Relaxed crystal structures

ScTi4P5 (P63/mmc), relaxed in r2SCAN+rVV10:
{"group": "P6_3/mmc", "cell": {"a": 3.553, "c": 29.256}, "sites": [["Sc", "2c", "1/3", "2/3", 0.25], ["Ti", "4e", 0, 0, 0.1454], ["Ti", "4f", "1/3", "2/3", 0.5499], ["P", "2a", 0, 0, 0], ["P", "4f", "1/3", "2/3", 0.097], ["P", "4f", "1/3", "2/3", 0.6938]]}

ScTi4P5 (R-3m), relaxed in r2SCAN+rVV10:
{"group": "R-3m", "cell": {"a": 3.536, "c": 44.317}, "sites": [["Sc", "3a", 0, 0, 0], ["Ti", "6c", 0, 0, 0.2663], ["Ti", "6c", 0, 0, 0.1971], ["P", "6c", 0, 0, 0.3694], ["P", "6c", 0, 0, 0.1016], ["P", "3b", 0, 0, 0.5]]}

ScTi4P5 (Cmcm), relaxed in r2SCAN+rVV10:
{"group": "Cmcm", "cell": {"a": 17.673, "b": 6.117, "c": 11.845}, "sites": [["Sc", "8f", 0, 0.3392, 0.1204], ["Ti", "16h", 0.2031, 0.3292, 0.1175], ["Ti", "16h", 0.3975, 0.3356, 0.1172], ["P", "4a", 0, 0, 0], ["P", "8e", 0.2005, 0, 0], ["P", "8e", 0.3948, 0, 0], ["P", "4c", 0, 0.6865, 0.25], ["P", "8g", 0.1996, 0.6628, 0.25], ["P", "8g", 0.3948, 0.6618, 0.25]]}

ScTi4P5 (P63/mmc), relaxed in r2SCAN+rVV10:
{"group": "P6_3/mmc", "cell": {"a": 3.541, "c": 29.644}, "sites": [["Sc", "2a", 0, 0, 0], ["Ti", "4e", 0, 0, 0.107], ["Ti", "4f", "1/3", "2/3", 0.1979], ["P", "4f", "1/3", "2/3", 0.0562], ["P", "4f", "1/3", "2/3", 0.6529], ["P", "2b", 0, 0, 0.25]]}

ScTi4P5 (P-3m1), relaxed in r2SCAN+rVV10:
{"group": "P-3m1", "cell": {"a": 3.537, "c": 88.491}, "sites": [["Sc", "2d", "1/3", "2/3", 0.0181], ["Sc", "2c", 0, 0, 0.0541], ["Sc", "2d", "1/3", "2/3", 0.91], ["Ti", "2d", "1/3", "2/3", 0.124], ["Ti", "2d", "1/3", "2/3", 0.1587], ["Ti", "2d", "1/3", "2/3", 0.8109], ["Ti", "2d", "1/3", "2/3", 0.7761], ["Ti", "2d", "1/3", "2/3", 0.2543], ["Ti", "2d", "1/3", "2/3", 0.2892], ["Ti", "2d", "1/3", "2/3", 0.6805], ["Ti", "2d", "1/3", "2/3", 0.6456], ["Ti", "2d", "1/3", "2/3", 0.3847], ["Ti", "2d", "1/3", "2/3", 0.4196], ["Ti", "2d", "1/3", "2/3", 0.55], ["Ti", "2d", "1/3", "2/3", 0.5152], ["P", "1a", 0, 0, 0], ["P", "2d", "1/3", "2/3", 0.9639], ["P", "2d", "1/3", "2/3", 0.0722], ["P", "2c", 0, 0, 0.1083], ["P", "2d", "1/3", "2/3", 0.8587], ["P", "2c", 0, 0, 0.1739], ["P", "2d", "1/3", "2/3", 0.2065], ["P", "2c", 0, 0, 0.2391], ["P", "2d", "1/3", "2/3", 0.7283], ["P", "2c", 0, 0, 0.3043], ["P", "2d", "1/3", "2/3", 0.3369], ["P", "2c", 0, 0, 0.3696], ["P", "2d", "1/3", "2/3", 0.5978], ["P", "2c", 0, 0, 0.4348], ["P", "2d", "1/3", "2/3", 0.4674], ["P", "1b", 0, 0, 0.5]]}

ScTi4P5 (C2/c), relaxed in r2SCAN+rVV10:
{"group": "C2/c", "cell": {"a": 17.664, "b": 6.117, "c": 11.853, "beta": 89.99}, "sites": [["Sc", "8f", 0.1993, 0.3339, 0.1195], ["Ti", "8f", 1.0011, 0.3293, 0.1173], ["Ti", "8f", 0.4019, 0.3352, 0.1171], ["Ti", "8f", 0.5967, 0.3298, 0.1173], ["Ti", "8f", 0.8014, 0.3386, 0.1185], ["P", "4a", 0, 0, 0], ["P", "8f", 0.1975, 0.9882, 1.0003], ["P", "8f", 0.4025, 0.9976, 0.0031], ["P", "4e", 0, 0.6625, 0.25], ["P", "8f", 0.1968, 0.6737, 0.2497], ["P", "8f", 0.4025, 0.663, 0.2467]]}

ScTi4P5 (P63/mmc), relaxed in r2SCAN+rVV10:
{"group": "P6_3/mmc", "cell": {"a": 3.542, "c": 117.609}, "sites": [["Sc", "4f", "1/3", "2/3", 0.0135], ["Sc", "4e", 0, 0, 0.0406], ["Ti", "4f", "1/3", "2/3", 0.5667], ["Ti", "4f", "1/3", "2/3", 0.0898], ["Ti", "4f", "1/3", "2/3", 0.116], ["Ti", "4f", "1/3", "2/3", 0.6388], ["Ti", "4f", "1/3", "2/3", 0.665], ["Ti", "4f", "1/3", "2/3", 0.1879], ["Ti", "4f", "1/3", "2/3", 0.2141], ["Ti", "4f", "1/3", "2/3", 0.7369], ["P", "2a", 0, 0, 0], ["P", "4f", "1/3", "2/3", 0.5272], ["P", "4f", "1/3", "2/3", 0.0544], ["P", "4e", 0, 0, 0.0785], ["P", "4f", "1/3", "2/3", 0.6029], ["P", "4e", 0, 0, 0.1274], ["P", "4f", "1/3", "2/3", 0.1519], ["P", "4e", 0, 0, 0.1765], ["P", "4f", "1/3", "2/3", 0.701], ["P", "4e", 0, 0, 0.2255], ["P", "2c", "1/3", "2/3", 0.25]]}

ScP (P63/mmc), relaxed in r2SCAN+rVV10:
{"group": "P6_3/mmc", "cell": {"a": 3.736, "c": 12.568}, "sites": [["Sc", "4f", "1/3", "2/3", 0.1215], ["P", "2a", 0, 0, 0], ["P", "2d", "1/3", "2/3", 0.75]]}

ScTi4P5 (R-3m), relaxed in r2SCAN+rVV10:
{"group": "R-3m", "cell": {"a": 3.532, "c": 88.753}, "sites": [["Sc", "6c", 0, 0, 0.1845], ["Ti", "6c", 0, 0, 0.2834], ["Ti", "6c", 0, 0, 0.3182], ["Ti", "6c", 0, 0, 0.4136], ["Ti", "6c", 0, 0, 0.4482], ["P", "3a", 0, 0, 0], ["P", "3b", 0, 0, 0.5], ["P", "6c", 0, 0, 0.0651], ["P", "6c", 0, 0, 0.1306], ["P", "6c", 0, 0, 0.2357], ["P", "6c", 0, 0, 0.3659]]}
